Relaxed surfaces of LaNiGa2 (Cmcm)

Miller indices refer to the conventional cell with roughly a = 4.3 Å, b = 17.5 Å, c = 4.3 Å. A slab's termination, or an adsorbate's site, needn't be the most stable one. Unless it was free, the lattice is the bulk crystal's, which may come from another functional.

A (131) slab (16 Ga, 8 La and 8 Ni atoms), relaxed in r2SCAN:
32
Lattice="6.0396 0 0 1.4352 9.7755 0 0 0 25.2" pbc="T T F"
Ni 5.343 4.394 8.433
La 2.221 5.679 8.375
Ga 6.876 8.644 8.387
Ga 3.688 2.753 8.688
Ga 0.945 2.746 8.754
Ga 5.225 6.738 8.777
La 3.804 9.671 8.769
Ni 5.327 1.075 9.218
Ni 2.37 3.17 10.693
Ga 3.73 7.335 10.833
La 5.328 4.324 11.082
Ga 0.798 1.367 11.189
Ga 3.92 1.357 11.229
La 6.79 8.308 11.55
Ga 2.286 5.372 11.565
Ni 3.763 9.415 12.037
Ni 5.446 1.742 13.163
Ga 0.883 5.785 13.635
La 2.418 2.85 13.65
Ga 0.936 0.015 14.011
Ga 3.854 0.025 13.971
La 3.881 6.833 14.118
Ga 5.479 3.823 14.367
Ni 6.839 7.987 14.507
Ni 2.447 0.307 15.982
La 5.404 1.487 16.431
Ga 3.983 4.42 16.423
Ga 2.224 8.412 16.446
Ga 5.52 8.405 16.512
Ga 2.333 2.514 16.813
La 0.948 5.479 16.825
Ni 3.866 6.764 16.767

A (110) slab (12 Ga, 6 La and 6 Ni atoms), relaxed in r2SCAN:
24
Lattice="4.2353 0 0 0 8.9266 0 0 0 27.2565" pbc="T T F"
La 1.059 6.838 8.052
Ga 3.176 4.518 8.368
Ni 1.059 3.554 8.974
Ga 1.059 1.147 9.18
Ga 3.176 8.718 9.474
Ni 3.176 6.375 10.098
Ga 1.059 5.234 10.696
La 3.176 2.8 11.032
La 1.059 8.122 11.984
Ga 3.176 5.715 12.521
Ni 1.059 4.574 13.03
Ga 1.059 2.248 13.472
Ga 3.176 0.867 13.785
Ni 3.176 7.468 14.227
Ga 1.059 6.327 14.736
La 3.176 3.92 15.273
La 1.059 0.315 16.225
Ga 3.176 6.807 16.56
Ni 1.059 5.667 17.159
Ga 1.059 3.324 17.783
Ga 3.176 1.968 18.077
Ni 3.176 8.488 18.283
Ga 1.059 7.524 18.888
La 3.176 5.204 19.205

A (111) slab (32 Ga, 16 La and 16 Ni atoms), relaxed in r2SCAN:
64
Lattice="6.0396 0 0 -3.0696 17.5873 0 0 0 27.5401" pbc="T T F"
Ga 0.966 3.759 8.104
Ga 3.757 3.759 8.081
Ga 3.997 8.989 8.836
Ga 2.411 17.557 8.769
La 2.395 1.046 8.878
Ni 5.374 2.325 8.982
La 0.879 10.351 9.067
Ni 3.847 11.228 9.402
Ni 2.371 4.95 9.578
La -0.689 6.116 9.675
La -2.238 14.669 9.712
Ga 2.354 7.305 9.805
Ga 0.773 15.886 9.757
Ni 0.834 13.529 9.925
Ga 0.845 3.33 10.758
Ga 3.896 3.342 10.767
Ga -0.739 12.162 11.03
Ga 2.423 12.173 11.051
Ga 0.803 8.355 11.584
Ga -0.737 17.059 11.569
La 5.376 0.693 11.833
Ni 2.366 1.823 11.962
La 3.843 9.493 12.003
Ni 0.833 10.663 12.153
Ni -0.63 4.324 12.451
La 2.365 5.525 12.619
Ni -2.16 13.114 12.734
La 0.844 14.338 12.728
Ga -0.676 6.683 12.836
Ga -2.178 15.463 12.905
Ga 0.941 2.843 13.653
Ga 3.857 2.838 13.651
Ga -0.588 11.639 13.889
Ga 2.328 11.634 13.887
Ga 2.377 16.601 14.635
Ga 3.945 7.794 14.704
La 2.424 0.139 14.812
Ni 5.429 1.363 14.806
La 0.904 8.952 14.921
Ni 3.899 10.153 15.089
Ni 2.436 3.814 15.387
La -0.574 4.984 15.537
Ni 0.902 12.654 15.578
La -2.107 13.784 15.708
Ga 2.466 6.122 15.956
Ga 0.936 15.005 15.971
Ga 0.846 2.304 16.489
Ga 4.008 2.315 16.51
Ga -0.627 11.135 16.773
Ga 2.424 11.147 16.782
Ni 2.435 0.948 17.615
Ga 0.915 7.172 17.735
Ga -0.574 16.178 17.783
La 2.437 17.395 17.828
La 3.958 8.361 17.865
Ni 0.898 9.527 17.962
Ni 5.461 3.249 18.138
La 2.39 4.126 18.473
Ni -2.105 12.152 18.558
Ga -0.728 5.488 18.704
La 0.873 13.431 18.663
Ga -2.212 14.507 18.771
Ga 2.303 10.718 19.436
Ga -0.488 10.718 19.459

A (100) slab (20 Ga, 10 La and 10 Ni atoms), relaxed in r2SCAN:
40
Lattice="4.2353 0 0 0 17.3261 0 0 0 24.2514" pbc="T T F"
Ga 3.176 4.454 7.831
Ga 1.059 12.873 7.831
La 1.059 2.125 7.967
Ni 1.059 5.56 7.984
Ga 1.059 7.944 7.971
Ga 3.176 9.382 7.971
Ni 3.176 11.766 7.984
La 3.176 15.202 7.967
Ga 3.176 0.687 9.807
Ga 1.059 16.639 9.807
Ni 3.176 3.068 9.93
Ni 1.059 14.258 9.93
La 3.176 6.748 9.995
La 1.059 10.578 9.995
Ga 1.059 4.338 10.088
Ga 3.176 12.988 10.088
La 1.059 1.861 12.126
Ga 3.176 4.282 12.126
Ni 1.059 5.598 12.126
Ga 1.059 7.958 12.126
Ga 3.176 9.368 12.126
Ni 3.176 11.728 12.126
Ga 1.059 13.044 12.126
La 3.176 15.465 12.126
Ga 1.059 4.338 14.163
Ga 3.176 12.988 14.163
Ni 3.176 3.068 14.321
La 3.176 6.748 14.256
La 1.059 10.578 14.256
Ni 1.059 14.258 14.321
Ga 3.176 0.687 14.444
Ga 1.059 16.639 14.444
La 1.059 2.125 16.284
Ni 1.059 5.56 16.267
Ga 1.059 7.944 16.28
Ga 3.176 9.382 16.28
Ni 3.176 11.766 16.267
La 3.176 15.202 16.284
Ga 3.176 4.454 16.421
Ga 1.059 12.873 16.421
